Relaxed structures: Zn0.75Mg0.25Se/ZnS0.25Se0.75 on ZnSe(001)

Each layer is strained to the substrate's lattice, and an alloy is one quasirandom cell.

A superlattice of the two layers (Mg5S6Se42Zn43), relaxed in r2SCAN:
96
Lattice="7.9861 0 0 0 7.9861 0 0 0 33.8924" pbc="T T T"
Zn 0.004 0.054 0.707
Zn 0.022 3.93 0.686
Mg 3.994 3.998 0.77
Zn 4.003 7.979 0.788
Se 1.975 0.006 2.167
Se 6.028 0.002 2.175
Se 1.924 3.973 2.211
Se 6.084 3.976 2.199
Zn 1.967 1.976 3.62
Zn 6.039 1.983 3.62
Zn 1.96 5.996 3.578
Zn 6.062 5.987 3.595
Se 4.001 5.984 4.922
Se 4.002 1.994 4.972
Se 0.013 1.99 5.108
Se 0.029 5.989 5.082
Zn 0.028 4.005 6.534
Mg 3.987 4.01 6.499
Zn 0.027 7.968 6.522
Mg 3.987 7.962 6.491
Se 1.952 0.002 8.026
Se 1.959 3.989 8.046
Se 6.046 4.047 7.98
Se 6.051 7.938 7.96
Zn 6.035 6.007 9.442
Zn 1.967 1.983 9.476
Mg 6.043 1.988 9.454
Zn 1.967 6.003 9.458
Se 4.006 6.034 10.825
Se 3.958 1.947 10.885
Se 0.005 5.985 10.93
Se 0.059 2.002 11.001
Zn 3.989 7.966 12.327
Zn 0.022 4.014 12.4
Mg 4.002 4.006 12.351
Zn 0.024 7.965 12.376
Se 2.02 7.969 13.788
Se 5.986 7.979 13.768
Se 1.971 4.009 13.856
Se 6.043 4.002 13.856
Zn 1.991 1.978 15.212
Zn 6.003 1.968 15.225
Zn 5.997 6.021 15.247
Zn 2.008 6.008 15.25
Se 0.011 1.97 16.643
Se 3.987 1.978 16.63
Se 0.012 6.021 16.655
Se 3.995 6.012 16.671
Zn 0 3.994 18.017
Zn 3.983 3.977 18.036
Zn 0.058 0.005 18.103
Zn 3.92 0.022 18.107
Se 5.99 0.015 19.445
Se 1.98 3.991 19.442
Se 5.995 3.983 19.436
S 1.98 0.02 19.455
Zn 1.923 1.95 20.816
Zn 5.978 5.992 20.83
Zn 1.974 6.059 20.782
Zn 6.046 1.999 20.867
S 0.002 1.992 22.19
Se 3.971 1.992 22.178
Se 3.965 5.999 22.214
Se 7.982 5.999 22.223
Zn 3.971 0.022 23.611
Zn 7.962 0.081 23.56
Zn 7.978 3.917 23.551
Zn 3.969 3.975 23.6
Se 1.964 0.036 24.994
Se 5.979 0.037 24.997
Se 1.97 3.957 24.992
Se 5.984 3.959 24.993
Zn 1.977 5.987 26.34
Zn 5.979 5.995 26.355
Zn 1.983 1.998 26.46
Zn 5.968 1.993 26.474
S 3.966 1.988 27.749
S 7.98 1.992 27.736
Se 3.97 5.995 27.76
Se 7.981 5.994 27.751
Zn 0.049 0.071 29.085
Zn 3.918 0.074 29.117
Zn 3.972 3.915 29.086
Zn 7.978 3.923 29.064
S 1.966 0.037 30.446
Se 5.998 0.035 30.44
Se 1.974 3.96 30.489
Se 5.988 3.958 30.48
Zn 6.003 6.01 31.814
Zn 1.978 6.072 31.76
Zn 1.925 1.916 31.862
Zn 6.062 1.973 31.915
Se 3.981 1.932 33.212
S 0.014 1.98 33.246
Se 0.013 5.999 33.226
Se 3.978 6.052 33.182
